Relaxed structures from a DFT study of an O vacancy near the interface of Hf0.5Zr0.5O2/SiO2 on Si(001)

They can include metastable forms and reference structures, such as a clean host or a free molecule. Learned potentials proposed many of the starting structures, and made any amorphous part.

A reaction's end (H6Hf17O129Si122Zr16), relaxed in r2SCAN:
290
Lattice="10.8885 0 0 0 10.8885 0 1.0861 -0.355 38.0228" pbc="T T T"
O 2.871 2.729 0.136
O 8.336 8.111 0.199
Si 4.045 3.859 0.287
Si 9.474 9.273 0.269
Si 1.606 1.734 0.409
Si 2.02 7.054 0.383
Si 4.124 9.39 0.427
Si 7.217 6.971 0.497
Si 7.523 1.8 0.571
Si 9.197 3.577 0.607
Si 0.256 8.149 1.547
Si 2.84 0.053 1.615
Si 8.493 0.019 1.719
Si 5.686 2.781 1.655
Si 3.04 5.461 1.725
Si 5.65 8.191 1.75
Si 8.322 5.382 1.799
Si 0.117 2.759 1.854
Si 4.286 1.375 2.981
Si 9.8 6.789 3.002
Si 1.546 9.528 3.004
Si 1.576 4.151 3.076
Si 4.359 6.797 3.134
Si 7.05 9.567 3.055
Si 9.799 1.289 3.197
Si 6.942 4.098 3.164
Si 5.642 0.019 4.391
Si 2.943 2.731 4.385
Si 8.364 2.698 4.447
Si 0.228 5.481 4.447
Si 2.927 8.181 4.393
Si 8.419 8.158 4.378
Si 5.66 5.458 4.542
Si 0.27 10.829 4.5
Si 1.622 1.361 5.798
Si 6.997 1.352 5.791
Si 4.267 4.07 5.813
Si 9.748 4.08 5.785
Si 1.584 6.834 5.791
Si 7.073 6.825 5.815
Si 4.3 9.532 5.773
Si 9.751 9.487 5.806
Si 8.375 -0.018 7.126
Si 0.227 2.714 7.144
Si 2.923 5.458 7.147
Si 5.675 8.177 7.15
Si 2.965 0.003 7.172
Si 5.652 2.716 7.151
Si 8.406 5.435 7.176
Si 0.221 8.145 7.176
Si 9.732 1.343 8.492
Si 4.33 1.361 8.538
Si 1.576 4.098 8.507
Si 7.015 4.065 8.515
Si 4.309 6.792 8.507
Si 1.586 9.512 8.516
Si 7.042 9.53 8.519
Si 9.761 6.789 8.551
Si 11.071 -0.04 9.849
Si 5.708 0.005 9.888
Si 8.362 2.686 9.872
Si 2.968 2.763 9.852
Si 5.661 5.425 9.879
Si 11.11 5.42 9.905
Si 2.965 8.16 9.876
Si 8.383 8.156 9.892
Si 1.578 1.36 11.096
Si 9.7 4.057 11.224
Si 1.599 6.796 11.239
Si 7.007 6.792 11.239
Si 4.369 9.514 11.22
Si 7.042 1.337 11.311
Si 4.33 4.08 11.292
Si 9.72 9.513 11.286
Si 2.979 0.062 12.427
Si 11.081 2.63 12.468
Si 8.346 5.431 12.6
Si 2.977 5.485 12.629
Si 11.12 8.145 12.601
Si 8.344 -0.066 12.721
Si 5.688 2.704 12.684
Si 5.702 8.156 12.65
Si 1.548 4.015 13.755
Si 1.684 9.574 13.768
Si 4.294 1.282 13.961
Si 9.805 1.288 13.958
Si 9.743 6.781 13.954
Si 7.019 4.094 14.064
Si 4.279 6.884 14.061
Si 7.02 9.451 14.184
Si 2.64 2.482 15.108
Si 10.942 5.151 15.109
Si 0.578 0.139 15.202
Si 8.736 2.93 15.209
Si 3.301 8.726 15.229
Si 5.107 10.365 15.267
Si 5.854 5.738 15.361
Si 8.257 7.808 15.488
O 1.579 1.355 15.637
O 9.845 4.051 15.71
O 7.07 6.735 15.811
H 0.823 5.786 16.202
O 8.169 2.138 16.525
O 3.062 3.268 16.466
O 11.25 10.203 16.608
H 5.375 -0.094 16.67
O 2.509 8.56 16.686
O 5.092 5.405 16.767
O 8.954 8.059 16.963
Si 1.339 9.297 17.559
O 6.436 3.51 17.861
Si 7.818 2.678 18.009
Si 2.564 3.336 18.006
O 1.038 3.938 18.093
O 10.035 5.884 18.075
Si 5.291 4.612 18.156
Si 9.813 7.485 18.225
O 11.264 8.2 18.259
O 9.171 3.454 18.501
O 2.594 1.867 18.651
O 3.807 4.168 18.681
Si 10.472 4.438 18.678
O 2.093 10.175 18.694
O 7.377 1.473 18.969
O 5.961 5.502 19.334
Si 2.034 0.662 19.558
O 9.021 7.764 19.637
O 11.362 0.97 19.857
O 6.434 10.03 19.92
O 8.982 -0.083 20.222
Si 7.427 0.416 20.176
O 10.718 4.6 20.267
O 2.857 0.581 20.941
Si 10.122 0.88 20.865
H 9.517 2.241 20.92
Si 6.371 5.201 20.872
O 7.824 4.58 21.214
Si 9.199 8.074 21.22
Hf 5.926 8.81 21.356
O 5.257 4.178 21.504
O 6.328 6.699 21.522
O 7.137 1.079 21.619
O 10.386 9.037 21.574
O 3.228 5.794 21.73
Zr 9.755 4.527 21.932
O 4.082 8.27 21.953
O 7.836 8.635 22.019
O 9.344 6.669 22.093
O 2.805 3.185 22.232
O 1.498 7.735 22.244
Si 3.863 4.4 22.259
O 10.589 0.505 22.377
Si 2.958 7.212 22.449
O 5.326 10.333 22.6
H 10.526 2.936 22.732
Hf 3.135 1.08 22.832
O 11.376 5.078 23.186
Zr 11.516 9.313 23.189
O 2.514 10.026 23.324
Zr 7.597 6.703 23.362
Hf 6.58 0.882 23.524
O 4.911 1.999 23.574
O 1.564 1.786 23.811
O 6.465 5.074 23.849
O 8.4 2.064 23.93
O 3.82 4.624 23.915
O 8.878 4.953 23.997
Hf 10.396 1.594 24.13
O 3.323 7.236 24.116
O 5.861 7.67 24.065
Hf 1.773 3.859 24.178
Zr 4.405 9.248 24.164
O 11.487 7.906 24.748
Zr 10.454 6.109 24.811
O 8.728 7.533 24.837
O 10.675 10.596 24.812
O 6.263 10.196 24.886
Zr 7.511 3.674 25.041
Hf 5.027 5.976 25.018
O 3.726 0.371 25.084
O 10.99 3.21 25.319
O 6.6 1.724 25.537
O 1.405 5.53 25.56
Zr 4.539 2.273 25.735
O 2.695 3.064 25.926
O 5.59 4.074 25.965
Hf 2.163 7.362 26.085
O 3.72 8.825 26.097
O 6.714 6.324 26.351
O 3.797 6.1 26.581
O 8.618 9.802 26.577
O 9.781 6.062 26.695
Zr 6.812 -0.203 26.78
Hf 8.301 7.639 26.843
O 1.453 0.84 26.91
O 8.004 3.791 26.949
Hf 10.53 10.457 26.855
O 9.918 1.514 27.003
O 1.283 9.168 26.954
Zr 3.024 10.532 26.971
Hf 0.954 2.791 27.206
O 4.719 0.947 27.375
O 6.514 8.84 27.611
Zr 6.51 4.975 27.934
O 1.917 6.931 28.133
O 9.958 7.996 28.118
O 7.292 1.175 28.213
O 10.394 3.963 28.259
Hf 8.89 2.532 28.42
O 2.264 3.809 28.387
O 4.917 3.712 28.497
Zr 3.376 5.525 28.571
O 8.018 6.228 28.619
Hf 9.95 5.905 28.829
O 5.228 6.45 28.929
O 10.611 10.401 28.937
O 2.773 9.773 28.962
Zr 11.714 8.558 29.069
Zr 5.62 1.93 29.248
O 0.914 1.92 29.412
O 7.317 3.5 29.449
Hf 5.792 8.376 29.458
O 5.428 10.515 29.701
O 3.742 1.545 29.945
O 11.069 6.966 30.204
O 9.256 1.912 30.324
Hf 2.36 2.996 30.276
O 2.914 5.123 30.458
O 7.398 8.243 30.453
Hf 3.636 10.409 30.593
Zr 10.891 0.541 30.669
O 9.551 4.711 30.81
O 4.432 8.516 30.969
O 0.889 9.402 30.986
O 5.844 2.56 31.311
Zr 7.926 3.288 31.47
O 1.985 0.903 31.671
O 1.048 3.713 31.723
Si 10.579 4.539 32.035
Si 7.717 8.451 32.022
O 7.082 4.995 32.146
O 3.497 3.391 32.158
Hf 11.165 7.898 32.234
O 2.401 7.249 32.335
O 9.176 7.891 32.299
O 9.886 0.167 32.386
O 7.47 10.004 32.379
Si 4.841 2.632 32.596
Zr 2.519 5.209 32.56
O 7.793 1.752 32.715
O 11.228 5.846 32.714
O 3.218 9.873 32.77
O 6.51 7.646 32.851
Si 8.403 0.294 33.012
O 4.29 1.141 32.968
O 4.741 5.989 33.041
Hf 4.064 7.992 33.034
Si 2.769 0.513 33.066
O 9.768 3.625 33.144
Si 6.389 5.992 33.18
O 5.446 3.353 33.931
O 11.205 8.751 34.023
O 1.941 0.815 34.384
O 2.444 5.243 34.52
O 8.247 0.099 34.63
O 7.202 5.872 34.59
Si 9.991 3.468 34.804
O 3.422 7.662 34.898
O 11.517 2.912 35.146
O 8.798 2.538 35.336
O 9.269 7.495 35.334
O 3.492 2.577 35.409
O 9.651 4.941 35.364
Si 1.965 1.984 35.52
Si 5.119 2.835 35.46
Si 2.455 6.503 35.538
Si 10.763 8.172 35.455
Si 7.814 1.276 35.648
O 6.204 1.609 35.611
Si 8.499 6.088 35.559
O 11.835 7.02 35.83
O 5.445 3.838 36.706
O 10.812 9.255 36.697
O 1.878 1.288 36.982
O 2.888 5.919 36.993
O 8.168 0.808 37.143
O 7.878 6.011 37.059
H 5.862 9.605 37.24
H 10.766 3.642 37.299
O 4.127 7.9 37.974

A reaction's end (H4Hf17O129Si122Zr16), relaxed in r2SCAN:
288
Lattice="10.8885 0 0 0 10.8885 0 1.0861 -0.355 38.0228" pbc="T T T"
O 2.861 2.741 0.137
O 8.323 8.124 0.192
Si 4.04 3.866 0.286
Si 9.469 9.277 0.262
Si 1.601 1.741 0.414
Si 2.014 7.058 0.382
Si 4.111 9.399 0.421
Si 7.211 6.976 0.493
Si 7.519 1.808 0.569
Si 9.189 3.588 0.602
Si 0.247 8.156 1.544
Si 2.833 0.062 1.616
Si 8.49 0.028 1.715
Si 5.68 2.789 1.653
Si 3.036 5.471 1.725
Si 5.64 8.201 1.74
Si 8.316 5.393 1.798
Si 0.109 2.772 1.851
Si 4.276 1.389 2.979
Si 9.789 6.804 3.001
Si 1.533 9.541 3.001
Si 7.038 9.581 3.047
Si 1.564 4.167 3.073
Si 4.348 6.815 3.132
Si 9.788 1.305 3.195
Si 6.931 4.113 3.16
Si 5.632 0.036 4.387
Si 2.931 2.748 4.381
Si 8.352 2.715 4.444
Si 0.217 5.499 4.445
Si 2.915 8.199 4.39
Si 8.406 8.176 4.374
Si 0.259 -0.042 4.497
Si 5.649 5.476 4.538
Si 1.607 1.383 5.795
Si 6.982 1.373 5.788
Si 4.251 4.092 5.809
Si 9.733 4.101 5.782
Si 7.058 6.847 5.811
Si 1.569 6.856 5.789
Si 9.735 9.509 5.802
Si 4.286 9.554 5.77
Si 8.36 0.006 7.123
Si 0.212 2.738 7.141
Si 5.636 2.74 7.146
Si 2.908 5.482 7.144
Si 5.66 8.201 7.147
Si 2.95 0.028 7.169
Si 8.391 5.459 7.172
Si 11.092 8.169 7.172
Si 4.311 1.392 8.534
Si 9.713 1.371 8.488
Si 1.557 4.126 8.504
Si 6.995 4.094 8.51
Si 4.29 6.82 8.504
Si 9.74 6.819 8.549
Si 1.567 9.539 8.511
Si 7.023 9.558 8.517
Si 11.052 -0.011 9.844
Si 5.686 0.036 9.882
Si 8.342 2.717 9.866
Si 2.95 2.796 9.851
Si 5.642 5.457 9.877
Si 11.091 5.453 9.899
Si 2.945 8.19 9.872
Si 8.361 8.187 9.893
Si 1.557 1.391 11.09
Si 9.675 4.096 11.213
Si 1.577 6.83 11.236
Si 6.979 6.828 11.243
Si 4.345 9.548 11.216
Si 7.018 1.37 11.303
Si 4.308 4.119 11.291
Si 9.7 9.546 11.284
Si 2.955 0.094 12.426
Si 11.056 2.669 12.45
Si 2.955 5.528 12.629
Si 8.326 5.47 12.597
Si 11.101 8.182 12.602
Si 8.32 -0.03 12.713
Si 5.667 2.74 12.676
Si 5.668 8.196 12.654
Si 1.521 4.051 13.738
Si 1.654 9.619 13.776
Si 9.775 1.337 13.939
Si 4.269 1.323 13.953
Si 9.721 6.822 13.955
Si 6.992 4.135 14.055
Si 4.233 6.944 14.075
Si 6.994 9.493 14.18
Si 2.611 2.521 15.094
Si 10.923 5.188 15.098
Si 0.535 0.194 15.19
Si 8.712 2.974 15.201
Si 5.822 5.784 15.337
Si 3.265 8.805 15.265
Si 5.09 10.419 15.267
Si 8.228 7.85 15.486
O 1.552 1.395 15.634
O 9.828 4.089 15.701
O 7.041 6.773 15.79
H 0.82 5.817 16.184
O 3.04 3.327 16.439
O 8.161 2.176 16.517
O 11.165 10.261 16.59
H 5.367 -0.031 16.665
O 5.062 5.452 16.744
O 2.488 8.72 16.74
O 8.897 8.094 16.975
Si 1.252 9.396 17.581
O 6.442 3.577 17.832
Si 7.81 2.724 18
Si 2.561 3.379 17.985
O 10.015 5.912 18.026
O 1.035 3.978 18.09
Si 5.278 4.659 18.128
Si 9.777 7.506 18.216
O 11.217 8.239 18.233
O 9.171 3.481 18.503
O 2.636 1.904 18.61
O 3.799 4.217 18.659
Si 10.464 4.48 18.657
O 1.869 10.301 18.768
O 7.35 1.536 18.965
O 5.934 5.556 19.309
Si 1.998 0.803 19.601
O 9.007 7.746 19.65
O 11.443 1.376 20.037
O 6.676 10.105 20.019
O 10.689 4.689 20.244
Si 7.514 0.609 20.27
O 9.107 0.403 20.46
Si 6.36 5.203 20.83
O 2.923 0.607 20.914
O 7.805 4.544 21.127
Si 10.257 1.361 21.159
Si 9.227 8.004 21.241
Hf 6.012 8.821 21.328
O 5.264 4.172 21.471
O 6.358 6.682 21.513
O 7.012 1.289 21.646
O 10.377 9.016 21.566
O 3.241 5.778 21.72
Zr 9.696 4.34 21.842
O 4.147 8.26 21.934
O 9.375 6.601 22.105
O 7.873 8.578 22.059
O 2.845 3.161 22.23
Si 3.882 4.387 22.246
O 1.538 7.716 22.2
O 10.813 0.44 22.442
Si 3.008 7.213 22.416
O 5.424 10.294 22.599
Hf 3.158 1.065 22.81
Zr 0.662 9.293 23.137
O 11.267 4.696 23.153
Zr 7.607 6.648 23.34
O 2.565 10.005 23.296
Hf 6.602 0.882 23.536
O 4.914 1.963 23.612
O 1.592 1.795 23.8
O 6.464 5.026 23.847
O 3.849 4.609 23.905
O 8.474 2.031 23.952
O 8.863 4.888 23.959
O 3.348 7.221 24.086
O 5.888 7.63 24.085
Zr 4.444 9.215 24.148
Hf 10.458 1.502 24.159
Hf 1.854 3.815 24.221
Zr 10.453 6.045 24.729
O 11.487 7.861 24.697
O 8.739 7.472 24.817
O 6.261 10.175 24.911
O 10.684 10.564 24.851
Hf 5.051 5.95 25.022
O 3.73 0.332 25.105
Zr 7.532 3.645 25.052
O 11.039 3.114 25.362
O 1.422 5.503 25.439
O 6.637 1.702 25.541
Zr 4.574 2.221 25.768
O 2.734 3.01 25.963
O 5.609 4.041 25.98
Hf 2.159 7.33 26.046
O 3.728 8.767 26.075
O 6.733 6.277 26.355
O 9.831 6.012 26.627
O 3.78 6.054 26.56
O 8.63 9.744 26.57
Hf 8.328 7.584 26.817
Zr 6.827 10.636 26.794
O 1.467 0.768 26.93
O 1.304 9.113 26.944
Hf 10.533 10.384 26.897
O 8.028 3.753 26.959
Zr 3.048 10.474 26.958
O 9.935 1.442 27.058
Hf 0.971 2.711 27.234
O 4.756 0.88 27.386
O 6.528 8.794 27.614
Zr 6.528 4.927 27.94
O 1.883 6.844 28.094
O 10.001 7.957 28.071
O 7.31 1.134 28.227
O 10.418 3.916 28.255
Hf 8.904 2.494 28.434
O 2.278 3.762 28.396
O 4.932 3.655 28.495
Zr 3.382 5.477 28.553
O 8.072 6.178 28.586
Hf 10.002 5.865 28.788
O 5.242 6.404 28.914
O 2.809 9.69 28.952
O 10.633 10.337 28.966
Zr 0.865 8.507 29.068
Zr 5.639 1.878 29.265
O 0.938 1.87 29.426
O 7.33 3.463 29.459
Hf 5.8 8.333 29.457
O 5.44 10.469 29.718
O 3.753 1.495 29.949
O 11.08 6.936 30.195
O 9.28 1.873 30.334
Hf 2.382 2.958 30.285
O 7.408 8.196 30.449
O 2.927 5.098 30.451
Hf 3.637 10.357 30.594
Zr 10.914 0.499 30.687
O 9.574 4.675 30.795
O 4.442 8.468 30.972
O 0.946 9.362 30.989
O 5.862 2.523 31.32
Zr 7.947 3.259 31.475
O 2.003 0.87 31.684
O 1.067 3.68 31.724
Si 10.597 4.51 32.023
Si 7.733 8.416 32.016
O 7.098 4.965 32.144
O 3.519 3.365 32.153
Hf 11.185 7.868 32.233
O 2.418 7.22 32.342
O 9.195 7.864 32.289
O 9.902 0.124 32.398
O 7.487 9.969 32.372
Si 4.86 2.607 32.604
Zr 2.537 5.182 32.558
O 7.815 1.718 32.714
O 11.245 5.818 32.703
O 3.25 9.847 32.777
O 6.528 7.614 32.85
Si 8.415 0.258 33.016
O 4.308 1.122 32.992
O 4.757 5.959 33.041
Hf 4.084 7.961 33.039
Si 2.793 0.485 33.078
O 9.779 3.604 33.136
Si 6.404 5.96 33.179
O 5.459 3.34 33.933
O 11.217 8.729 34.017
O 1.958 0.785 34.393
O 2.453 5.224 34.519
O 8.245 0.072 34.634
O 7.214 5.844 34.59
Si 10 3.447 34.797
O 3.435 7.638 34.9
O 11.525 2.889 35.137
O 8.806 2.516 35.323
O 9.279 7.476 35.326
O 3.499 2.563 35.408
O 9.66 4.92 35.358
Si 1.973 1.965 35.518
Si 5.125 2.823 35.462
Si 2.463 6.483 35.538
Si 10.771 8.156 35.45
Si 7.818 1.259 35.645
O 6.209 1.596 35.613
Si 8.51 6.068 35.557
O 11.843 7.004 35.827
O 5.448 3.832 36.704
O 10.816 9.244 36.687
O 1.878 1.281 36.985
O 2.891 5.909 36.997
O 8.172 0.803 37.143
O 7.887 6.001 37.056
H 5.844 9.616 37.232
H 10.758 3.652 37.293
O 4.112 7.911 37.967

A reaction's end (H6Hf17O129Si122Zr16), relaxed in HSE06:
290
Lattice="10.8885 0 0 0 10.8885 0 1.0861 -0.355 38.0228" pbc="T T T"
O 2.868 2.728 0.166
O 8.33 8.118 0.224
Si 4.045 3.851 0.3
Si 9.476 9.267 0.279
Si 1.611 1.729 0.429
Si 2.02 7.056 0.388
Si 4.115 9.396 0.44
Si 7.216 6.973 0.508
Si 7.521 1.8 0.586
Si 9.187 3.575 0.63
Si 2.838 0.057 1.635
Si 0.254 8.148 1.556
Si 8.494 0.018 1.725
Si 5.683 2.782 1.668
Si 3.039 5.464 1.728
Si 8.318 5.387 1.813
Si 5.644 8.195 1.753
Si 0.114 2.761 1.861
Si 4.28 1.384 2.992
Si 9.794 6.798 3.009
Si 1.537 9.535 3.011
Si 1.568 4.161 3.076
Si 4.351 6.806 3.137
Si 7.042 9.575 3.056
Si 9.792 1.296 3.201
Si 6.932 4.108 3.169
Si 5.637 0.03 4.391
Si 2.934 2.745 4.384
Si 8.356 2.71 4.444
Si 0.221 5.492 4.447
Si 2.92 8.193 4.392
Si 8.411 8.17 4.377
Si 5.65 5.471 4.544
Si 0.262 10.84 4.503
Si 1.61 1.379 5.794
Si 6.986 1.369 5.787
Si 4.253 4.088 5.81
Si 9.737 4.096 5.779
Si 7.062 6.843 5.811
Si 1.572 6.851 5.787
Si 4.29 9.549 5.769
Si 9.738 9.504 5.803
Si 8.364 0.004 7.118
Si 0.216 2.734 7.135
Si 5.639 2.736 7.141
Si 2.912 5.479 7.139
Si 5.665 8.197 7.141
Si 2.954 0.025 7.163
Si 8.396 5.455 7.167
Si 0.208 8.165 7.167
Si 4.314 1.389 8.527
Si 9.717 1.369 8.479
Si 1.561 4.124 8.494
Si 6.998 4.091 8.5
Si 4.294 6.819 8.495
Si 9.744 6.816 8.54
Si 1.571 9.537 8.501
Si 7.028 9.556 8.507
Si 11.056 -0.013 9.829
Si 2.953 2.796 9.838
Si 5.692 0.033 9.87
Si 8.346 2.715 9.853
Si 5.646 5.455 9.862
Si 11.097 5.452 9.886
Si 2.95 8.19 9.86
Si 8.366 8.186 9.88
Si 1.559 1.39 11.071
Si 9.679 4.097 11.194
Si 1.582 6.832 11.219
Si 6.982 6.828 11.223
Si 4.352 9.546 11.201
Si 7.023 1.368 11.287
Si 4.311 4.12 11.274
Si 9.704 9.546 11.267
Si 2.963 0.097 12.4
Si 11.055 2.667 12.425
Si 2.962 5.532 12.609
Si 8.333 5.475 12.572
Si 5.674 8.193 12.637
Si 11.106 8.183 12.58
Si 8.325 -0.031 12.693
Si 5.67 2.741 12.652
Si 1.522 4.054 13.703
Si 1.663 9.621 13.745
Si 4.273 1.326 13.927
Si 9.776 1.34 13.917
Si 9.723 6.828 13.932
Si 7.001 4.138 14.02
Si 4.241 6.942 14.06
Si 7.001 9.49 14.156
Si 2.613 2.53 15.059
Si 10.922 5.188 15.063
Si 0.545 0.201 15.152
Si 8.71 2.979 15.177
Si 3.274 8.81 15.232
Si 5.096 10.42 15.231
Si 5.84 5.779 15.311
Si 8.234 7.854 15.472
O 1.556 1.404 15.59
O 9.825 4.093 15.66
O 7.051 6.775 15.758
H 0.812 5.809 16.156
O 3.031 3.349 16.397
O 8.152 2.2 16.499
O 11.174 10.268 16.549
H 5.375 -0.036 16.63
O 5.109 5.417 16.721
O 2.5 8.738 16.708
O 8.896 8.092 16.965
Si 1.26 9.409 17.541
Si 2.568 3.398 17.945
O 6.455 3.555 17.892
Si 7.836 2.718 17.998
O 10.027 5.928 18.023
O 1.05 4.006 18.07
Si 5.298 4.654 18.121
Si 9.791 7.52 18.203
O 11.229 8.251 18.192
O 2.631 1.916 18.548
O 9.195 3.489 18.476
O 3.81 4.22 18.625
Si 10.48 4.493 18.638
O 1.859 10.32 18.729
O 7.421 1.508 18.956
O 5.931 5.577 19.296
Si 2.008 0.823 19.552
O 9.052 7.772 19.651
O 0.588 1.411 20.036
O 6.724 10.065 19.977
Si 7.586 0.548 20.237
O 10.697 4.692 20.226
O 9.181 0.368 20.427
O 2.963 0.628 20.84
Si 6.37 5.238 20.814
O 7.809 4.568 21.11
Si 10.29 1.351 21.155
Si 9.232 8.013 21.247
Hf 6.017 8.834 21.322
O 5.258 4.229 21.471
O 6.367 6.706 21.506
O 7.095 1.174 21.638
O 10.366 9.011 21.639
O 3.224 5.821 21.705
Zr 9.718 4.412 21.831
O 4.158 8.281 21.914
O 9.362 6.598 22.095
O 7.876 8.577 22.057
O 2.844 3.202 22.197
Si 3.861 4.436 22.227
O 1.555 7.762 22.202
O 10.886 0.441 22.429
Si 3.019 7.253 22.414
O 5.451 10.281 22.616
Hf 3.128 1.087 22.737
H 7.134 2.976 22.737
H 6.457 3.226 22.959
O 11.26 4.717 23.16
Zr 0.686 9.306 23.159
O 2.595 10.038 23.288
Zr 7.6 6.691 23.352
Hf 6.609 0.887 23.537
O 4.835 1.888 23.608
O 1.624 1.835 23.787
O 3.853 4.645 23.881
O 6.474 5.115 23.895
O 8.857 4.88 23.951
O 8.527 1.934 24.06
O 3.355 7.259 24.083
O 5.889 7.668 24.096
Hf 10.496 1.506 24.15
Hf 1.866 3.839 24.229
Zr 4.445 9.253 24.173
Zr 10.442 6.047 24.742
O 11.481 7.861 24.701
O 8.739 7.461 24.828
O 6.269 10.209 24.928
O 10.737 10.576 24.858
Zr 7.517 3.643 25.046
Hf 5.044 5.985 25.041
O 3.735 0.295 25.186
O 11.067 3.109 25.366
O 1.407 5.518 25.438
O 6.599 1.741 25.512
Zr 4.554 2.194 25.758
O 2.745 3.031 25.959
O 5.602 4.048 25.965
Hf 2.154 7.337 26.061
O 3.725 8.761 26.09
O 6.707 6.313 26.392
O 9.832 6.023 26.632
O 3.757 6.052 26.569
O 8.649 9.757 26.578
Zr 6.854 -0.24 26.8
Hf 8.334 7.589 26.835
O 8.012 3.762 26.944
Hf 10.557 10.407 26.904
O 1.499 0.773 26.962
O 1.312 9.119 26.968
Zr 3.061 10.462 26.998
O 9.968 1.455 27.09
Hf 0.984 2.715 27.242
O 4.764 0.912 27.403
O 6.549 8.831 27.629
Zr 6.529 4.938 27.932
O 1.892 6.856 28.11
O 10.006 7.948 28.09
O 7.306 1.159 28.209
O 10.421 3.927 28.256
Hf 8.906 2.513 28.435
O 2.289 3.771 28.405
O 4.949 3.683 28.512
Zr 3.387 5.486 28.563
O 8.075 6.177 28.584
Hf 10.008 5.875 28.796
O 5.235 6.42 28.911
O 2.815 9.685 28.987
O 10.65 10.334 28.968
Zr 0.866 8.511 29.081
Zr 5.64 1.9 29.255
O 0.946 1.879 29.451
O 7.335 3.47 29.463
Hf 5.809 8.345 29.466
O 5.447 10.479 29.711
O 3.772 1.511 29.959
O 11.087 6.941 30.2
O 9.281 1.871 30.322
Hf 2.393 2.969 30.294
O 2.93 5.104 30.452
O 7.414 8.21 30.46
Hf 3.663 10.375 30.61
Zr 10.917 0.501 30.68
O 9.587 4.658 30.823
O 4.474 8.492 30.993
O 0.921 9.363 30.991
O 5.876 2.524 31.323
Zr 7.953 3.26 31.471
O 2.008 0.861 31.686
O 1.093 3.691 31.742
Si 10.616 4.504 32.046
Si 7.75 8.424 32.022
O 3.539 3.386 32.15
O 7.116 4.953 32.169
Hf 11.194 7.869 32.242
O 2.439 7.222 32.346
O 9.209 7.87 32.288
O 9.914 0.14 32.387
O 7.508 9.974 32.387
Si 4.868 2.611 32.601
Zr 2.55 5.193 32.557
O 7.839 1.729 32.706
O 11.268 5.82 32.702
O 3.262 9.852 32.783
O 6.555 7.614 32.858
Si 8.435 0.27 33.015
O 4.304 1.129 32.976
Hf 4.103 7.964 33.047
Si 2.794 0.486 33.08
O 4.783 5.972 33.05
O 9.816 3.604 33.168
Si 6.429 5.963 33.191
O 5.459 3.325 33.941
O 11.217 8.725 34.029
O 1.967 0.791 34.396
O 2.475 5.242 34.511
O 8.269 0.086 34.633
O 7.233 5.851 34.602
Si 10.024 3.445 34.824
O 3.457 7.649 34.908
O 11.546 2.887 35.175
O 8.831 2.511 35.341
O 9.3 7.465 35.347
O 3.515 2.544 35.426
O 9.668 4.912 35.387
Si 1.989 1.954 35.536
Si 5.138 2.808 35.47
Si 2.487 6.493 35.537
Si 10.787 8.151 35.464
O 6.231 1.592 35.614
Si 8.524 6.065 35.575
Si 7.84 1.261 35.654
O 11.869 7.011 35.831
O 5.455 3.807 36.719
O 10.825 9.23 36.707
O 1.9 1.261 36.997
O 2.908 5.919 36.997
O 7.895 6.005 37.07
O 8.18 0.809 37.155
H 10.746 3.636 37.317
H 5.846 9.613 37.251
O 4.113 7.914 37.993
